Relaxed structures from a DFT study of Ge on Mo's site at the top of the slip by 1/2[11-1] on (112) in Mo (Im-3m)

They can include metastable forms and reference structures, such as a clean host or a free molecule. Learned potentials proposed many of the starting structures, and made any amorphous part.

A guest at one site (GeMo101), relaxed in r2SCAN with the slip held:
102
Lattice="0 -8.9119 0 8.1861 4.4559 0 0.6458 -2.228 22.0509" pbc="T T T"
Mo 0.91 -6.685 0.549
Mo 3.638 -6.685 0.548
Mo 0.909 -2.228 0.547
Mo 3.636 -2.227 0.549
Mo 6.367 -2.228 0.546
Mo 6.369 2.23 0.547
Mo 1.818 -4.456 1.837
Mo 4.551 -4.457 1.838
Mo 7.275 -4.456 1.835
Mo 1.819 0 1.84
Mo 4.549 0 1.832
Mo 7.275 0.001 1.837
Mo 2.73 -6.685 3.125
Mo 2.732 -2.228 3.125
Mo 5.456 -2.229 3.129
Mo 8.185 -2.229 3.125
Mo 5.457 2.229 3.13
Mo 8.184 2.229 3.126
Mo 0.91 -8.912 4.41
Mo 0.908 -4.456 4.417
Mo 3.635 -4.456 4.413
Mo 6.372 -4.456 4.427
Mo 3.638 0 4.408
Mo 6.366 0 4.416
Mo 1.817 -6.677 5.703
Mo 4.548 -6.682 5.705
Mo 1.817 -2.234 5.702
Mo 4.549 -2.23 5.707
Mo 7.277 -2.233 5.701
Mo 7.278 2.232 5.701
Mo 2.728 -4.455 6.98
Mo 5.432 -4.456 6.981
Mo 8.191 -4.455 6.986
Mo 2.745 -0.001 6.962
Mo 5.467 0 6.975
Mo 8.183 0 6.971
Mo 0.92 -6.681 8.273
Mo 3.626 -6.704 8.292
Mo 0.921 -2.231 8.273
Mo 3.626 -2.209 8.289
Mo 6.368 -2.236 8.262
Mo 6.368 2.237 8.261
Ge 1.806 -8.914 9.453
Mo 1.822 -4.456 9.546
Mo 4.544 -4.453 9.545
Mo 7.239 -4.46 9.533
Mo 4.625 0.005 9.528
Mo 7.251 -0.001 9.544
Mo 1.536 -6.74 10.987
Mo 1.526 -2.175 10.985
Mo 7.01 -2.227 11.038
Mo 7.007 2.225 11.04
Mo 4.313 -6.636 11.058
Mo 4.311 -2.27 11.058
Mo 2.462 -8.912 12.227
Mo 2.469 -4.456 12.313
Mo 5.198 -4.454 12.329
Mo 5.182 0 12.294
Mo 7.96 -0.001 12.3
Mo 7.892 -4.457 12.358
Mo 0.651 -6.686 13.585
Mo 3.371 -6.685 13.595
Mo 6.102 -6.696 13.612
Mo 0.651 -2.226 13.587
Mo 3.369 -2.227 13.595
Mo 6.102 -2.216 13.611
Mo 1.556 -8.911 14.863
Mo 1.559 -4.457 14.864
Mo 4.286 -4.456 14.873
Mo 7.013 -4.455 14.878
Mo 4.271 -0.001 14.851
Mo 7.018 0 14.862
Mo 2.463 -6.683 16.153
Mo 5.193 -6.688 16.158
Mo 2.464 -2.229 16.154
Mo 5.192 -2.223 16.158
Mo 7.925 -2.228 16.16
Mo 7.925 2.228 16.16
Mo 0.648 -8.912 17.445
Mo 3.373 -8.912 17.447
Mo 0.646 -4.455 17.445
Mo 3.375 -4.456 17.446
Mo 6.102 0 17.443
Mo 6.104 -4.456 17.451
Mo 1.554 -6.684 18.736
Mo 4.284 -6.685 18.735
Mo 7.013 -6.684 18.738
Mo 1.555 -2.227 18.735
Mo 4.284 -2.227 18.736
Mo 7.014 -2.228 18.738
Mo 2.466 -8.911 20.024
Mo 2.465 -4.455 20.024
Mo 5.193 -4.458 20.023
Mo 7.923 -4.456 20.026
Mo 5.195 0.001 20.024
Mo 7.92 -0.001 20.024
Mo 0.646 -6.683 21.31
Mo 3.375 -6.684 21.311
Mo 6.101 -6.683 21.311
Mo 0.648 -2.228 21.312
Mo 3.374 -2.228 21.31
Mo 6.102 -2.229 21.313

A guest at one site (GeMo101), relaxed in r2SCAN with the slip held:
102
Lattice="0 -8.9119 0 8.1861 4.4559 0 0.6458 -2.228 22.0509" pbc="T T T"
Mo 3.641 -6.684 0.544
Mo 0.907 -2.228 0.546
Mo 3.641 -2.228 0.55
Mo 6.364 -2.228 0.546
Mo 6.367 2.229 0.548
Mo 0.91 -6.685 0.551
Mo 1.821 -4.458 1.835
Mo 4.545 -4.456 1.836
Mo 7.277 -4.454 1.835
Mo 1.822 0.001 1.836
Mo 4.545 0 1.836
Mo 7.277 -0.001 1.834
Mo 2.724 -6.684 3.126
Mo 2.726 -2.228 3.121
Mo 5.468 -2.227 3.138
Mo 8.183 -2.228 3.117
Mo 5.457 2.228 3.127
Mo 8.186 2.228 3.126
Mo 0.909 -8.919 4.409
Mo 3.642 -4.451 4.405
Mo 6.365 -4.45 4.409
Mo 0.908 -4.449 4.408
Mo 3.642 -0.006 4.407
Mo 6.364 -0.004 4.407
Mo 1.827 -6.684 5.673
Mo 4.557 -6.684 5.697
Mo 1.822 -2.228 5.698
Mo 4.524 -2.227 5.702
Mo 7.291 -2.228 5.728
Mo 7.266 2.228 5.696
Mo 2.728 -4.477 6.976
Mo 5.458 -4.455 6.965
Mo 8.186 -4.467 6.963
Mo 2.728 0.021 6.975
Mo 5.459 -0.001 6.965
Mo 8.184 0.011 6.96
Ge 0.922 -6.684 8.271
Mo 3.669 -6.683 8.26
Mo 0.909 -2.228 8.261
Mo 3.644 -2.228 8.259
Mo 6.313 -2.228 8.251
Mo 6.373 2.228 8.257
Mo 1.84 -8.944 9.537
Mo 4.54 -4.462 9.546
Mo 1.824 -4.42 9.53
Mo 7.271 -4.416 9.518
Mo 4.541 0.006 9.545
Mo 7.27 -0.044 9.521
Mo 1.585 -6.678 10.965
Mo 4.266 -2.226 11.028
Mo 7.029 2.229 11.008
Mo 4.292 -6.687 11.057
Mo 1.556 -2.229 11.057
Mo 6.976 -2.233 11.062
Mo 2.459 -8.902 12.307
Mo 2.46 -4.466 12.305
Mo 5.193 -4.465 12.322
Mo 7.927 -4.451 12.315
Mo 5.199 0.009 12.323
Mo 7.924 -0.005 12.316
Mo 0.652 -6.684 13.591
Mo 3.367 -6.685 13.589
Mo 6.113 -6.683 13.599
Mo 0.645 -2.229 13.605
Mo 3.372 -2.228 13.603
Mo 6.098 -2.228 13.598
Mo 1.555 -8.91 14.874
Mo 1.553 -4.457 14.873
Mo 4.284 -4.458 14.874
Mo 7.014 -4.454 14.875
Mo 4.284 0.003 14.873
Mo 7.014 -0.004 14.877
Mo 2.463 -6.683 16.158
Mo 5.194 -6.684 16.158
Mo 2.466 -2.227 16.157
Mo 5.193 -2.23 16.161
Mo 7.923 -2.228 16.157
Mo 7.923 2.228 16.161
Mo 0.645 -8.911 17.45
Mo 3.374 -4.456 17.449
Mo 6.103 0 17.45
Mo 3.375 -8.914 17.451
Mo 0.646 -4.455 17.451
Mo 6.103 -4.456 17.45
Mo 1.556 -6.684 18.736
Mo 4.284 -6.684 18.737
Mo 7.011 -6.684 18.739
Mo 1.555 -2.229 18.736
Mo 4.285 -2.228 18.737
Mo 7.013 -2.227 18.739
Mo 2.465 -8.912 20.023
Mo 2.465 -4.456 20.025
Mo 5.192 -4.456 20.025
Mo 7.925 -4.456 20.026
Mo 5.192 0 20.027
Mo 7.923 0 20.025
Mo 0.645 -6.685 21.313
Mo 3.373 -6.684 21.31
Mo 6.106 -6.683 21.309
Mo 0.645 -2.227 21.312
Mo 3.372 -2.228 21.309
Mo 6.104 -2.229 21.309

A guest at one site (GeMo101), relaxed in r2SCAN with the slip held:
102
Lattice="0 -8.9119 0 8.1861 4.4559 0 0.6458 -2.228 22.0509" pbc="T T T"
Mo 0.911 -6.685 0.548
Mo 3.641 -6.685 0.55
Mo 0.91 -2.226 0.547
Mo 3.64 -2.227 0.549
Mo 6.364 -2.227 0.548
Mo 6.365 2.227 0.549
Mo 1.817 -4.455 1.838
Mo 4.548 -4.457 1.835
Mo 7.285 -4.456 1.849
Mo 1.816 0.001 1.828
Mo 4.544 -0.001 1.84
Mo 7.276 0 1.841
Mo 2.729 -6.678 3.119
Mo 2.73 -2.235 3.119
Mo 5.462 -2.233 3.12
Mo 8.18 -2.233 3.117
Mo 5.461 2.232 3.119
Mo 8.182 2.234 3.117
Mo 0.917 -8.913 4.436
Mo 0.907 -4.455 4.411
Mo 3.644 -4.456 4.408
Mo 6.341 -4.456 4.418
Mo 3.645 0 4.376
Mo 6.375 0 4.409
Mo 1.816 -6.654 5.675
Mo 4.546 -6.704 5.713
Mo 1.817 -2.255 5.677
Mo 4.545 -2.209 5.71
Mo 7.282 -2.223 5.695
Mo 7.281 2.222 5.694
Mo 2.734 -4.455 6.974
Mo 5.458 -4.455 6.97
Mo 8.148 -4.456 6.951
Ge 2.729 -0.002 6.956
Mo 5.488 0 6.975
Mo 8.188 0.001 6.971
Mo 0.917 -6.699 8.231
Mo 0.91 -2.212 8.231
Mo 3.635 -6.663 8.263
Mo 3.638 -2.252 8.269
Mo 6.364 -2.221 8.263
Mo 6.365 2.223 8.266
Mo 1.79 -8.915 9.53
Mo 1.822 -4.456 9.545
Mo 4.606 -4.458 9.53
Mo 7.283 -4.449 9.538
Mo 4.453 -0.001 9.497
Mo 7.333 0.001 9.535
Mo 1.55 -6.691 11.033
Mo 4.299 -6.697 11.032
Mo 1.563 -2.226 11.032
Mo 4.291 -2.217 11.035
Mo 7.003 -2.244 11.041
Mo 6.998 2.252 11.041
Mo 2.458 -8.912 12.31
Mo 2.467 -4.458 12.321
Mo 5.184 -4.455 12.319
Mo 7.926 -4.456 12.32
Mo 5.2 0.002 12.296
Mo 7.925 0 12.308
Mo 0.644 -6.685 13.602
Mo 3.375 -6.687 13.598
Mo 6.104 -6.686 13.606
Mo 0.645 -2.228 13.6
Mo 3.376 -2.223 13.599
Mo 6.103 -2.227 13.606
Mo 1.556 -8.912 14.876
Mo 1.558 -4.455 14.873
Mo 4.286 -4.456 14.878
Mo 7.01 -4.457 14.875
Mo 4.282 0 14.876
Mo 7.012 0.001 14.871
Mo 2.463 -6.682 16.162
Mo 5.193 -6.684 16.16
Mo 2.463 -2.23 16.161
Mo 5.193 -2.226 16.163
Mo 7.924 -2.228 16.163
Mo 7.925 2.228 16.164
Mo 3.374 -4.457 17.45
Mo 6.105 -0.001 17.45
Mo 0.646 -8.911 17.452
Mo 3.375 -8.91 17.451
Mo 0.644 -4.457 17.451
Mo 6.104 -4.457 17.451
Mo 1.555 -6.685 18.739
Mo 4.285 -6.684 18.739
Mo 7.012 -6.684 18.739
Mo 1.557 -2.227 18.74
Mo 4.285 -2.228 18.736
Mo 7.01 -2.228 18.741
Mo 2.465 -8.913 20.027
Mo 2.464 -4.455 20.025
Mo 5.193 -4.456 20.025
Mo 7.924 -4.457 20.025
Mo 5.192 0 20.025
Mo 7.924 0.001 20.024
Mo 0.645 -6.683 21.312
Mo 3.374 -6.683 21.312
Mo 6.105 -6.684 21.315
Mo 0.644 -2.229 21.312
Mo 3.374 -2.229 21.317
Mo 6.105 -2.228 21.308

A guest at one site (GeMo101), relaxed in r2SCAN with the slip held:
102
Lattice="0 -8.9119 0 8.1861 4.4559 0 0.6458 -2.228 22.0509" pbc="T T T"
Ge 0.91 -6.683 0.542
Mo 3.667 -6.685 0.546
Mo 0.909 -2.228 0.544
Mo 3.64 -2.229 0.545
Mo 6.339 -2.228 0.543
Mo 6.364 2.229 0.546
Mo 4.541 -4.453 1.836
Mo 1.822 -4.431 1.84
Mo 7.281 -4.434 1.818
Mo 1.822 -0.027 1.841
Mo 4.54 -0.002 1.834
Mo 7.281 -0.021 1.819
Mo 2.713 -6.684 3.094
Mo 2.733 -2.227 3.116
Mo 5.448 -2.228 3.12
Mo 8.183 -2.229 3.139
Mo 5.484 2.228 3.107
Mo 8.183 2.228 3.119
Mo 0.909 -8.919 4.408
Mo 3.641 -4.462 4.406
Mo 6.363 -4.46 4.406
Mo 0.911 -4.448 4.407
Mo 3.642 0.006 4.407
Mo 6.363 0.004 4.405
Mo 1.821 -6.685 5.696
Mo 4.538 -6.684 5.676
Mo 1.823 -2.228 5.687
Mo 4.549 -2.228 5.686
Mo 7.277 -2.227 5.687
Mo 7.278 2.227 5.691
Mo 2.728 -4.458 6.962
Mo 5.46 -4.454 6.961
Mo 8.184 -4.455 6.961
Mo 2.728 0.001 6.964
Mo 5.46 -0.001 6.962
Mo 8.185 -0.001 6.96
Mo 0.908 -6.684 8.246
Mo 6.364 2.227 8.245
Mo 3.644 -6.683 8.251
Mo 0.909 -2.228 8.252
Mo 3.639 -2.229 8.253
Mo 6.366 -2.228 8.257
Mo 1.821 -8.908 9.529
Mo 1.818 -4.456 9.534
Mo 4.546 -4.458 9.532
Mo 7.276 -4.457 9.536
Mo 4.549 0 9.538
Mo 7.277 0 9.535
Mo 1.554 -6.682 11.038
Mo 4.277 -6.682 11.04
Mo 1.559 -2.227 11.036
Mo 4.289 -2.231 11.037
Mo 7.009 -2.227 11.04
Mo 7.015 2.225 11.037
Mo 2.465 -8.914 12.312
Mo 2.464 -4.454 12.32
Mo 5.193 -4.456 12.317
Mo 7.924 -4.457 12.318
Mo 5.191 0 12.322
Mo 7.925 0.001 12.318
Mo 0.645 -6.685 13.608
Mo 3.374 -6.684 13.605
Mo 6.104 -6.683 13.604
Mo 0.644 -2.227 13.607
Mo 3.374 -2.229 13.606
Mo 6.106 -2.228 13.605
Mo 1.557 -8.912 14.881
Mo 1.554 -4.455 14.878
Mo 4.288 -4.456 14.881
Mo 7.01 -4.456 14.88
Mo 4.285 0 14.873
Mo 7.01 0 14.878
Mo 2.467 -6.685 16.167
Mo 5.19 -6.684 16.167
Mo 2.467 -2.228 16.166
Mo 5.19 -2.228 16.168
Mo 7.924 -2.23 16.166
Mo 7.923 2.231 16.164
Mo 0.643 -8.912 17.448
Mo 3.371 -8.913 17.457
Mo 0.643 -4.455 17.458
Mo 3.373 -4.456 17.454
Mo 6.111 -4.456 17.468
Mo 6.104 0 17.459
Mo 1.556 -6.677 18.738
Mo 4.288 -6.68 18.739
Mo 7.009 -6.677 18.738
Mo 1.554 -2.235 18.739
Mo 4.288 -2.232 18.74
Mo 7.009 -2.235 18.738
Mo 2.469 -8.912 20
Mo 2.47 -4.455 20.025
Mo 5.169 -4.456 20.037
Mo 5.202 0 20.023
Mo 7.917 -0.001 20.029
Mo 7.936 -4.456 20.051
Mo 0.644 -6.656 21.298
Mo 3.371 -6.706 21.324
Mo 6.109 -6.687 21.307
Mo 0.644 -2.254 21.3
Mo 3.37 -2.206 21.323
Mo 6.109 -2.226 21.309

A guest at one site (GeMo101), relaxed in r2SCAN with the slip held:
102
Lattice="0 -8.9119 0 8.1861 4.4559 0 0.6458 -2.228 22.0509" pbc="T T T"
Mo 3.631 -6.686 0.547
Mo 3.632 -2.225 0.549
Mo 6.37 -2.204 0.532
Mo 6.371 2.205 0.532
Mo 0.913 -6.712 0.556
Mo 0.913 -2.202 0.554
Mo 1.805 -4.456 1.805
Mo 4.574 -4.456 1.819
Mo 7.273 -4.456 1.831
Mo 1.823 0.001 1.827
Mo 4.539 0.001 1.833
Mo 7.273 -0.001 1.853
Mo 2.732 -6.677 3.12
Mo 2.733 -2.235 3.12
Mo 5.454 -2.233 3.119
Mo 8.185 -2.235 3.12
Mo 5.454 2.232 3.118
Mo 8.186 2.236 3.119
Mo 0.913 -8.913 4.4
Mo 0.912 -4.456 4.411
Mo 3.63 -4.455 4.389
Mo 6.367 -4.457 4.404
Mo 3.638 -0.001 4.399
Mo 6.37 0.002 4.4
Mo 1.819 -6.682 5.691
Mo 4.549 -6.685 5.69
Mo 1.819 -2.23 5.692
Mo 4.551 -2.227 5.69
Mo 7.274 -2.228 5.69
Mo 7.275 2.227 5.69
Mo 2.731 -4.457 6.961
Mo 5.454 -4.456 6.959
Mo 8.187 -4.456 6.963
Mo 2.731 0 6.963
Mo 5.457 0 6.967
Mo 8.183 0 6.96
Mo 0.909 -6.682 8.251
Mo 3.637 -6.682 8.255
Mo 0.912 -2.23 8.251
Mo 3.638 -2.231 8.255
Mo 6.367 -2.229 8.256
Mo 6.367 2.23 8.255
Mo 1.82 -8.913 9.53
Mo 1.814 -4.456 9.533
Mo 4.547 -4.457 9.535
Mo 7.276 -4.459 9.531
Mo 4.551 0.001 9.531
Mo 7.278 0.003 9.537
Mo 1.554 -6.687 11.034
Mo 4.281 -6.685 11.04
Mo 1.555 -2.225 11.039
Mo 4.285 -2.227 11.036
Mo 7.018 -2.228 11.038
Mo 7.012 2.229 11.04
Mo 2.465 -8.914 12.315
Mo 2.465 -4.455 12.314
Mo 5.194 -4.453 12.315
Mo 7.92 -4.454 12.319
Mo 5.195 -0.001 12.315
Mo 7.923 -0.002 12.32
Mo 0.648 -6.684 13.61
Mo 3.375 -6.684 13.603
Mo 6.101 -6.684 13.607
Mo 0.645 -2.228 13.607
Mo 3.378 -2.228 13.612
Mo 6.101 -2.227 13.609
Mo 1.557 -8.911 14.881
Mo 1.557 -4.456 14.88
Mo 4.281 -4.457 14.88
Mo 7.013 -4.454 14.878
Mo 4.282 0.001 14.88
Mo 7.013 -0.002 14.879
Mo 2.462 -6.686 16.17
Mo 5.194 -6.683 16.171
Mo 2.464 -2.227 16.166
Mo 5.202 -2.229 16.181
Mo 7.92 -2.228 16.159
Mo 7.919 2.229 16.171
Mo 0.647 -4.449 17.45
Mo 0.646 -8.92 17.451
Mo 3.378 -8.916 17.452
Mo 3.378 -4.451 17.451
Mo 6.099 -4.449 17.451
Mo 6.099 -0.007 17.451
Mo 1.559 -6.683 18.718
Mo 4.293 -6.685 18.737
Mo 7.009 -6.685 18.743
Mo 1.559 -2.227 18.739
Mo 4.257 -2.228 18.751
Mo 7.027 -2.228 18.765
Mo 2.461 -8.889 20.038
Mo 2.462 -4.48 20.039
Mo 5.2 -4.459 20.021
Mo 7.919 -4.482 20.017
Mo 5.201 0.002 20.023
Mo 7.919 0.028 20.015
Ge 0.646 -6.684 21.311
Mo 3.404 -6.684 21.312
Mo 6.099 -6.683 21.312
Mo 0.646 -2.228 21.311
Mo 3.379 -2.229 21.31
Mo 6.074 -2.228 21.309
